Relaxed structures: In0.125Ga0.875N/In0.125Al0.25Ga0.625N on GaN(0001)

Each layer is strained to the substrate's lattice, and an alloy is one quasirandom cell.

A superlattice of the two layers (Al6Ga34In8N48), relaxed in r2SCAN:
96
Lattice="6.364 0 0 -3.182 5.5114 0 0 0 31.5463" pbc="T T T"
N 1.716 0.84 0.526
N 4.666 0.849 0.598
N 3.189 3.663 0.625
N 0.005 3.77 0.82
In 0.021 1.764 1.335
Ga 3.179 1.82 1.307
Ga -1.613 4.61 1.334
Ga 1.625 4.603 1.342
N 3.18 1.838 3.304
N -1.698 4.669 3.267
N 1.701 4.663 3.274
N 0.004 1.733 3.436
Ga 1.601 0.916 4.027
Ga 4.766 0.916 4.018
In 0 3.715 4.017
Ga 3.185 3.683 3.974
N 3.185 3.673 5.94
N 1.6 0.91 5.982
N 4.767 0.911 5.976
N 0.002 3.676 6.131
Ga 0.001 1.818 6.65
Ga 3.185 1.842 6.613
Ga -1.608 4.593 6.655
Ga 1.612 4.594 6.652
N 0.001 1.831 8.607
N 3.184 1.849 8.555
N -1.606 4.594 8.59
N 1.609 4.595 8.588
Ga 1.61 0.918 9.212
Ga 4.757 0.917 9.215
Ga 0.002 3.691 9.206
Ga 3.183 3.669 9.24
N 1.689 0.879 11.135
N 4.677 0.877 11.141
N 0.002 3.782 11.149
N 3.182 3.668 11.188
Ga 3.182 1.837 11.85
Ga -1.597 4.606 11.814
Ga 1.599 4.605 11.822
In 0.002 1.833 11.89
N 3.179 1.849 13.821
N -1.686 4.65 13.753
N 1.687 4.646 13.767
N 0.002 1.747 13.999
Ga 1.621 0.898 14.516
Ga 4.742 0.904 14.507
Ga 3.188 3.687 14.493
In -0.005 3.736 14.587
N 4.652 0.851 16.434
N 1.699 0.805 16.451
N 3.221 3.685 16.495
N -0.041 3.79 16.698
In 0 1.77 17.194
Ga 3.171 1.823 17.168
Al -1.616 4.61 17.191
Ga 1.616 4.603 17.18
N -1.705 4.713 19.073
N 1.694 4.668 19.104
N 3.137 1.82 19.162
N 0.028 1.721 19.299
Al 1.587 0.912 19.836
Ga 4.759 0.92 19.849
In -0.016 3.723 19.834
Ga 3.184 3.69 19.791
N 1.605 0.907 21.739
N 3.184 3.674 21.749
N 4.765 0.909 21.798
N 0.004 3.677 21.949
Ga 0.008 1.812 22.446
Ga 3.178 1.842 22.421
Ga -1.611 4.599 22.451
Ga 1.615 4.592 22.47
N -0.033 1.809 24.405
N 3.212 1.87 24.372
N -1.645 4.576 24.381
N 1.639 4.61 24.415
Ga 1.608 0.914 24.99
Al 4.752 0.916 24.972
Ga -0.008 3.69 24.985
Al 3.182 3.67 25.008
N 4.667 0.878 26.831
N 1.683 0.835 26.908
N 3.219 3.687 26.902
N -0.043 3.798 26.93
Ga 1.6 4.607 27.531
In -0.011 1.822 27.616
Ga 3.18 1.838 27.574
Al -1.607 4.606 27.551
N -1.689 4.691 29.439
N 3.145 1.828 29.545
N 1.69 4.651 29.467
N 0.031 1.724 29.727
Al 1.613 0.894 30.196
Ga 4.742 0.904 30.217
Ga 3.19 3.688 30.182
In -0.01 3.736 30.262

A superlattice of the two layers (Al5Ga37In6N48), relaxed in r2SCAN:
96
Lattice="6.364 0 0 -3.182 5.5114 0 0 0 31.5463" pbc="T T T"
N 0.007 1.706 0.638
N 3.181 1.831 0.688
N -1.693 4.647 0.658
N 1.698 4.643 0.663
Ga 1.587 0.911 1.359
Ga 4.784 0.912 1.351
In 0.001 3.661 1.359
Ga 3.185 3.672 1.359
N 1.59 0.916 3.327
N 4.78 0.917 3.322
N 3.185 3.672 3.318
N 0.002 3.669 3.481
Ga 0.002 1.819 4.027
Ga 3.186 1.837 3.969
Ga -1.606 4.596 4.012
Ga 1.611 4.597 4.009
N 3.184 1.847 5.92
N 0.002 1.832 5.985
N -1.604 4.596 5.956
N 1.608 4.596 5.954
Ga 1.613 0.918 6.59
Ga 4.755 0.917 6.591
Ga 0.002 3.695 6.583
Ga 3.183 3.669 6.613
N 1.691 0.879 8.518
N 4.674 0.878 8.519
N 0.001 3.789 8.531
N 3.182 3.669 8.576
Ga 3.183 1.834 9.244
Ga -1.595 4.61 9.211
Ga 1.596 4.611 9.215
In 0 1.835 9.262
N 3.182 1.838 11.229
N -1.681 4.654 11.163
N 1.679 4.654 11.169
N -0.001 1.747 11.363
Ga 1.603 0.91 11.925
Ga 4.76 0.912 11.93
Ga 3.183 3.684 11.877
In -0.003 3.719 11.994
N 1.606 0.906 13.886
N 4.758 0.909 13.895
N 3.186 3.662 13.861
N -0.003 3.668 14.113
Ga 0.003 1.785 14.571
Ga 3.178 1.832 14.568
Ga -1.627 4.606 14.596
Ga 1.628 4.601 14.58
N 0.04 1.69 16.51
N 1.702 4.646 16.499
N -1.689 4.685 16.527
N 3.148 1.81 16.552
Al 1.585 0.909 17.189
Ga 4.784 0.913 17.192
In 0.005 3.663 17.198
Ga 3.186 3.671 17.196
N 1.592 0.92 19.104
N 3.183 3.672 19.147
N 4.777 0.916 19.157
N 0.007 3.673 19.319
Ga 0.007 1.816 19.845
Ga 3.18 1.837 19.796
Ga -1.608 4.604 19.825
Ga 1.615 4.598 19.848
N -0.033 1.811 21.802
N 3.212 1.867 21.756
N -1.643 4.579 21.763
N 1.638 4.613 21.8
Ga 1.611 0.914 22.385
Al 4.75 0.916 22.367
Ga -0.008 3.696 22.379
Al 3.183 3.671 22.398
N 4.663 0.878 24.229
N 1.683 0.835 24.306
N 3.217 3.687 24.306
N -0.044 3.802 24.328
Ga 1.596 4.611 24.941
In -0.012 1.824 25.007
Ga 3.178 1.833 24.986
Al -1.606 4.61 24.961
N -1.684 4.696 26.859
N 1.682 4.657 26.885
N 3.143 1.819 26.971
N 0.028 1.725 27.11
Al 1.595 0.903 27.624
Ga 4.756 0.913 27.647
Ga 3.187 3.688 27.586
In -0.011 3.722 27.685
N 1.612 0.9 29.533
N 4.759 0.906 29.601
N 3.187 3.664 29.562
N 0.002 3.67 29.803
Ga 0.012 1.783 30.249
Ga 3.176 1.829 30.253
Ga -1.623 4.608 30.279
Ga 1.629 4.6 30.285
